Relaxed structures from a DFT study of SiMe4 adsorbed on bare monoclinic ZrO2(-111)

They can include metastable forms and reference structures, such as a clean host or a free molecule. Learned potentials proposed many of the starting structures, and made any amorphous part.

A slab (C4H12O72SiZr36), relaxed in r2SCAN+rVV10 with the first 36 atoms held:
125
Lattice="11.9703 0 0 -4.9808 11.1149 0 0 0 30" pbc="T T F"
O 8.003 3.232 5
O 2.352 6.937 5
O -3.298 10.642 5
O 10.682 0.442 5.446
O 5.032 4.147 5.446
O -0.619 7.852 5.446
O 4.436 0.532 5.537
O -1.214 4.237 5.537
O 5.106 7.942 5.537
O 8.232 0.659 5.926
Zr 9.528 2.347 5.899
O 2.582 4.364 5.926
Zr 3.877 6.052 5.899
O -3.069 8.069 5.926
Zr -1.773 9.757 5.899
O 1.8 2.027 6.142
O 8.12 5.732 6.142
O 2.47 9.437 6.142
Zr 3.832 2.599 6.155
Zr -1.819 6.304 6.155
Zr 4.501 10.009 6.155
Zr 6.307 0.128 6.431
Zr 0.589 0.353 6.428
Zr 0.657 3.833 6.431
Zr 6.909 4.058 6.428
Zr 6.976 7.538 6.431
Zr 1.258 7.763 6.428
O 5.876 2.143 6.948
O 0.226 5.848 6.948
O 6.546 9.553 6.948
O -0.562 2.257 7.149
O 5.758 5.962 7.149
O 0.108 9.667 7.149
O 8.593 3.098 7.498
O 2.943 6.803 7.498
O -2.708 10.508 7.498
O 3.776 2.955 8.138
O -1.874 6.668 8.137
O 4.446 10.371 8.139
O 6.694 0.216 8.511
O 1.045 3.919 8.509
O 7.363 7.63 8.511
O 0.241 0.302 8.74
O 6.56 4.008 8.737
O 0.911 7.713 8.738
Zr 5.542 2.066 9.049
Zr -0.109 5.773 9.046
Zr 6.21 9.481 9.057
O 4.247 0.473 9.201
O -1.402 4.179 9.186
O 4.92 7.881 9.199
Zr -0.279 2.292 9.288
Zr 6.043 5.997 9.287
Zr 0.393 9.703 9.287
Zr 8.618 3.615 9.514
Zr 2.968 7.313 9.517
Zr -2.685 11.014 9.522
O 9.744 1.725 9.617
O 4.09 5.424 9.603
O -1.558 9.133 9.611
Zr 8.454 0.124 9.764
Zr 2.8 3.832 9.755
Zr -2.855 7.54 9.76
O 1.779 1.889 10.072
O 8.098 5.604 10.064
O 2.451 9.302 10.07
O 7.299 1.98 10.295
O 1.646 5.681 10.295
O -4.002 9.39 10.307
O 4.565 2.939 10.671
O -1.092 6.638 10.665
O 5.22 10.339 10.674
O -0.238 2.846 11.3
O 6.067 6.504 11.309
O 0.435 10.238 11.301
O 8.899 3.663 11.648
O 3.26 7.341 11.648
O -2.396 11.055 11.674
O 8.12 0.057 11.872
O 2.468 3.757 11.858
O -3.197 7.466 11.863
Zr 1.433 1.846 12.361
Zr 7.682 2.081 12.367
Zr 7.757 5.555 12.378
Zr 2.039 5.77 12.374
Zr 2.109 9.251 12.37
Zr -3.608 9.478 12.399
O 0.201 0.181 12.575
Zr -1.131 7.009 12.643
O 0.9 7.578 12.637
Zr 4.509 3.301 12.654
O 6.539 3.882 12.665
Zr 5.174 10.713 12.671
O 5.761 1.545 12.898
Zr -1.19 3.564 12.897
O 0.126 5.243 12.918
Zr 5.133 7.258 12.901
O 6.426 8.954 12.884
Zr -0.504 10.963 12.9
O 9.546 1.705 13.25
O -1.677 9.04 13.204
O 3.906 5.37 13.277
O 3.304 1.756 13.367
O -2.337 5.459 13.361
O 3.973 9.14 13.356
O 0.318 2.632 13.808
O 6.663 6.385 13.811
O 1.014 10.072 13.805
H -3.35 10.794 14.711
H 10.885 0.676 14.94
H -3.929 9.115 15.057
H 5.343 10.085 15.251
C -3.51 10.034 15.488
C 5.666 11.033 15.698
H -2.536 9.785 15.91
H 9.801 0.305 16.27
H 1.014 1.974 16.45
Si -4.744 10.77 16.701
C 0.874 1.301 17.3
H 6.58 8.609 17.734
H 1.83 1.2 17.819
H 0.171 1.775 17.99
C 6.931 9.575 18.105
H -4.124 9.399 18.674
H 6.179 9.958 18.799

A slab (C4H12O72SiZr36), relaxed in r2SCAN+rVV10 with the first 36 atoms held:
125
Lattice="11.9703 0 0 -4.9808 11.1149 0 0 0 30" pbc="T T F"
O 8.003 3.232 5
O 2.352 6.937 5
O -3.298 10.642 5
O 10.682 0.442 5.446
O 5.032 4.147 5.446
O -0.619 7.852 5.446
O 4.436 0.532 5.537
O -1.214 4.237 5.537
O 5.106 7.942 5.537
O 8.232 0.659 5.926
Zr 9.528 2.347 5.899
O 2.582 4.364 5.926
Zr 3.877 6.052 5.899
O -3.069 8.069 5.926
Zr -1.773 9.757 5.899
O 1.8 2.027 6.142
O 8.12 5.732 6.142
O 2.47 9.437 6.142
Zr 3.832 2.599 6.155
Zr -1.819 6.304 6.155
Zr 4.501 10.009 6.155
Zr 6.307 0.128 6.431
Zr 0.589 0.353 6.428
Zr 0.657 3.833 6.431
Zr 6.909 4.058 6.428
Zr 6.976 7.538 6.431
Zr 1.258 7.763 6.428
O 5.876 2.143 6.948
O 0.226 5.848 6.948
O 6.546 9.553 6.948
O -0.562 2.257 7.149
O 5.758 5.962 7.149
O 0.108 9.667 7.149
O 8.593 3.098 7.498
O 2.943 6.803 7.498
O -2.708 10.508 7.498
O 3.776 2.962 8.137
O -1.874 6.665 8.139
O 4.445 10.364 8.139
O 6.695 0.214 8.509
O 1.043 3.924 8.511
O 7.363 7.626 8.511
O 0.24 0.302 8.738
O 6.561 4.008 8.738
O 0.91 7.712 8.739
Zr 5.541 2.068 9.047
Zr 6.211 9.476 9.049
Zr -0.11 5.776 9.057
O 4.248 0.474 9.188
O -1.399 4.176 9.201
O 4.917 7.883 9.202
Zr -0.277 2.291 9.287
Zr 6.044 5.997 9.287
Zr 0.391 9.701 9.288
Zr 8.618 3.607 9.517
Zr 2.965 7.308 9.522
Zr -2.683 11.025 9.514
O 9.739 1.718 9.601
O 4.092 5.428 9.61
O -1.558 9.135 9.615
Zr 8.45 0.126 9.755
Zr 2.795 3.835 9.76
Zr -2.847 7.534 9.763
O 1.778 1.899 10.064
O 8.101 5.596 10.07
O 2.448 9.298 10.073
O 7.296 1.975 10.295
O 1.648 5.685 10.307
O -4.002 9.389 10.295
O 4.558 2.934 10.665
O -1.099 6.638 10.672
O 5.235 10.35 10.672
O -0.255 2.792 11.31
O 6.084 6.53 11.301
O 0.429 10.25 11.301
O 8.909 3.634 11.648
O -2.403 11.073 11.648
O 3.253 7.348 11.674
O 8.117 0.051 11.859
O 2.453 3.76 11.864
O -3.181 7.465 11.871
Zr 1.436 1.849 12.379
Zr 7.688 2.064 12.375
Zr 7.758 5.544 12.37
Zr 2.041 5.772 12.4
Zr 2.101 9.254 12.364
Zr -3.619 9.49 12.368
Zr 4.519 3.303 12.643
O 6.55 3.871 12.64
O 0.871 7.588 12.585
O 0.219 0.175 12.67
Zr -1.147 7.006 12.67
Zr 5.178 10.709 12.655
O 5.775 1.536 12.916
Zr -1.19 3.551 12.9
O 0.101 5.246 12.874
Zr 5.146 7.257 12.899
O 6.43 8.953 12.896
Zr -0.521 10.972 12.899
O 3.973 5.336 13.205
O 9.555 1.663 13.278
O -1.756 9.114 13.251
O 3.312 1.753 13.362
O -2.349 5.433 13.356
O 3.973 9.164 13.368
O 0.343 2.682 13.812
O 6.664 6.367 13.804
O 0.986 10.043 13.81
H 2.268 7.019 14.733
H 1.661 5.339 15.032
H -0.399 8.074 14.952
H -1.043 6.394 15.239
C 2.091 6.24 15.488
C -0.676 7.319 15.699
H 3.059 5.967 15.911
H -1.505 7.738 16.272
H 1.714 9.268 16.565
Si 0.86 6.965 16.71
C 1.539 8.565 17.385
H 0.133 4.786 17.645
H 2.483 8.414 17.913
C 0.505 5.725 18.061
H 0.84 9.033 18.083
H 1.403 5.499 18.639
H -0.249 6.103 18.756

A slab (C4H12O72SiZr36), relaxed in r2SCAN+rVV10 with the first 36 atoms held:
125
Lattice="11.9703 0 0 -4.9808 11.1149 0 0 0 30" pbc="T T F"
O 8.003 3.232 5
O 2.352 6.937 5
O -3.298 10.642 5
O 10.682 0.442 5.446
O 5.032 4.147 5.446
O -0.619 7.852 5.446
O 4.436 0.532 5.537
O -1.214 4.237 5.537
O 5.106 7.942 5.537
O 8.232 0.659 5.926
Zr 9.528 2.347 5.899
O 2.582 4.364 5.926
Zr 3.877 6.052 5.899
O -3.069 8.069 5.926
Zr -1.773 9.757 5.899
O 1.8 2.027 6.142
O 8.12 5.732 6.142
O 2.47 9.437 6.142
Zr 3.832 2.599 6.155
Zr -1.819 6.304 6.155
Zr 4.501 10.009 6.155
Zr 6.307 0.128 6.431
Zr 0.589 0.353 6.428
Zr 0.657 3.833 6.431
Zr 6.909 4.058 6.428
Zr 6.976 7.538 6.431
Zr 1.258 7.763 6.428
O 5.876 2.143 6.948
O 0.226 5.848 6.948
O 6.546 9.553 6.948
O -0.562 2.257 7.149
O 5.758 5.962 7.149
O 0.108 9.667 7.149
O 8.593 3.098 7.498
O 2.943 6.803 7.498
O -2.708 10.508 7.498
O 3.776 2.961 8.139
O -1.875 6.66 8.138
O 4.446 10.373 8.137
O 6.694 0.22 8.511
O 1.044 3.921 8.511
O 7.365 7.624 8.509
O 0.241 0.303 8.738
O 6.561 4.007 8.74
O 0.91 7.713 8.737
Zr -0.109 5.771 9.049
Zr 6.21 9.478 9.046
Zr 5.54 2.071 9.057
O 4.251 0.471 9.199
O -1.403 4.178 9.201
O 4.918 7.884 9.186
Zr -0.276 2.292 9.287
Zr 6.041 5.997 9.288
Zr 0.392 9.702 9.287
Zr 8.615 3.603 9.522
Zr 2.968 7.32 9.514
Zr -2.682 11.018 9.517
O 9.743 1.723 9.611
O 4.093 5.43 9.616
O -1.56 9.129 9.602
Zr 8.446 0.13 9.76
Zr 2.804 3.829 9.764
Zr -2.85 7.536 9.755
O 1.781 1.892 10.07
O 8.099 5.594 10.072
O 2.448 9.309 10.064
O 7.299 1.98 10.307
O 1.648 5.684 10.295
O -4.005 9.386 10.295
O 4.551 2.93 10.673
O -1.085 6.644 10.671
O 5.228 10.343 10.665
O -0.235 2.827 11.301
O 6.082 6.55 11.3
O 0.417 10.208 11.309
O 3.249 7.368 11.648
O -2.39 11.045 11.648
O 8.905 3.645 11.674
O 8.103 0.055 11.863
O 2.47 3.761 11.872
O -3.183 7.462 11.858
Zr 1.439 1.84 12.37
Zr 7.693 2.068 12.399
Zr 7.753 5.55 12.362
Zr 2.032 5.786 12.368
Zr 2.106 9.259 12.378
Zr -3.612 9.475 12.374
O 0.231 0.167 12.637
O 6.52 3.886 12.575
Zr 5.189 10.714 12.643
Zr 4.505 3.303 12.671
Zr -1.141 7.005 12.654
O 0.889 7.586 12.666
O 5.757 1.543 12.883
Zr -1.174 3.553 12.9
O 0.111 5.249 12.897
Zr 5.13 7.268 12.898
O 6.446 8.947 12.918
Zr -0.518 10.962 12.901
O 9.623 1.63 13.204
O 3.896 5.41 13.25
O -1.745 9.074 13.277
O 3.303 1.729 13.355
O -2.347 5.46 13.367
O 3.982 9.164 13.361
O 0.344 2.662 13.805
O 6.637 6.337 13.809
O 1.013 10.09 13.811
H 7.948 3.385 14.714
H 5.235 4.377 14.943
H 7.371 1.704 15.052
H 4.67 2.672 15.247
C 7.788 2.621 15.487
C 4.994 3.618 15.698
H 8.762 2.371 15.909
H 4.148 4.004 16.27
H 7.329 5.668 16.473
Si 6.551 3.347 16.703
C 7.186 4.989 17.318
H 5.904 1.177 17.714
H 8.14 4.884 17.839
H 6.48 5.456 18.008
C 6.252 2.14 18.096
H 7.166 1.96 18.667
H 5.497 2.516 18.79

A slab (C4H12O72SiZr36), relaxed in r2SCAN+rVV10 with the first 36 atoms held:
125
Lattice="11.9703 0 0 -4.9808 11.1149 0 0 0 30" pbc="T T F"
O 8.003 3.232 5
O 2.352 6.937 5
O -3.298 10.642 5
O 10.682 0.442 5.446
O 5.032 4.147 5.446
O -0.619 7.852 5.446
O 4.436 0.532 5.537
O -1.214 4.237 5.537
O 5.106 7.942 5.537
O 8.232 0.659 5.926
Zr 9.528 2.347 5.899
O 2.582 4.364 5.926
Zr 3.877 6.052 5.899
O -3.069 8.069 5.926
Zr -1.773 9.757 5.899
O 1.8 2.027 6.142
O 8.12 5.732 6.142
O 2.47 9.437 6.142
Zr 3.832 2.599 6.155
Zr -1.819 6.304 6.155
Zr 4.501 10.009 6.155
Zr 6.307 0.128 6.431
Zr 0.589 0.353 6.428
Zr 0.657 3.833 6.431
Zr 6.909 4.058 6.428
Zr 6.976 7.538 6.431
Zr 1.258 7.763 6.428
O 5.876 2.143 6.948
O 0.226 5.848 6.948
O 6.546 9.553 6.948
O -0.562 2.257 7.149
O 5.758 5.962 7.149
O 0.108 9.667 7.149
O 8.593 3.098 7.498
O 2.943 6.803 7.498
O -2.708 10.508 7.498
O 3.776 2.963 8.137
O -1.874 6.665 8.139
O 4.445 10.365 8.139
O 6.695 0.214 8.509
O 1.043 3.924 8.511
O 7.363 7.626 8.511
O 0.24 0.303 8.737
O 6.561 4.008 8.738
O 0.91 7.712 8.739
Zr 5.541 2.068 9.047
Zr 6.211 9.476 9.049
Zr -0.11 5.776 9.057
O 4.248 0.474 9.187
O -1.4 4.176 9.2
O 4.917 7.883 9.201
Zr -0.277 2.292 9.287
Zr 6.043 5.997 9.287
Zr 0.391 9.701 9.288
Zr 8.618 3.608 9.517
Zr 2.965 7.308 9.522
Zr -2.683 11.025 9.514
O 9.74 1.719 9.602
O 4.093 5.428 9.611
O -1.557 9.135 9.616
Zr 8.45 0.126 9.755
Zr 2.795 3.835 9.76
Zr -2.847 7.534 9.763
O 1.778 1.899 10.064
O 8.101 5.596 10.07
O 2.448 9.299 10.072
O 7.296 1.975 10.295
O 1.648 5.685 10.306
O -4.002 9.389 10.295
O 4.558 2.934 10.665
O -1.1 6.636 10.673
O 5.235 10.349 10.671
O -0.254 2.796 11.309
O 6.085 6.532 11.3
O 0.431 10.254 11.3
O 8.91 3.635 11.648
O -2.402 11.073 11.648
O 3.253 7.349 11.674
O 8.118 0.051 11.859
O 2.453 3.76 11.863
O -3.181 7.466 11.871
Zr 1.436 1.85 12.378
Zr 7.688 2.064 12.374
Zr 7.758 5.545 12.37
Zr 2.042 5.773 12.399
Zr 2.102 9.255 12.363
Zr -3.619 9.491 12.367
Zr 4.519 3.304 12.643
O 6.55 3.872 12.638
O 0.87 7.59 12.578
O 0.219 0.176 12.667
Zr -1.147 7.008 12.671
Zr 5.178 10.71 12.654
O 5.776 1.537 12.917
Zr -1.189 3.552 12.9
O 0.104 5.248 12.879
Zr 5.146 7.258 12.899
O 6.43 8.954 12.897
Zr -0.521 10.973 12.898
O 3.973 5.336 13.205
O -1.756 9.115 13.25
O 9.555 1.664 13.278
O 3.312 1.754 13.362
O -2.348 5.434 13.355
O 3.973 9.165 13.368
O 0.343 2.681 13.811
O 6.664 6.367 13.804
O 0.986 10.042 13.809
H 2.283 7.061 14.722
H -0.408 8.082 14.943
H 1.693 5.38 15.044
H -1.01 6.387 15.241
C 2.116 6.291 15.487
C -0.667 7.325 15.694
H 3.087 6.032 15.911
H -1.506 7.728 16.265
H 1.69 9.331 16.511
Si 0.88 7.017 16.704
C 1.533 8.642 17.346
H 0.194 4.843 17.679
H 2.482 8.518 17.872
H 0.829 9.11 18.038
C 0.553 5.795 18.078
H 1.459 5.594 18.654
H -0.203 6.172 18.771
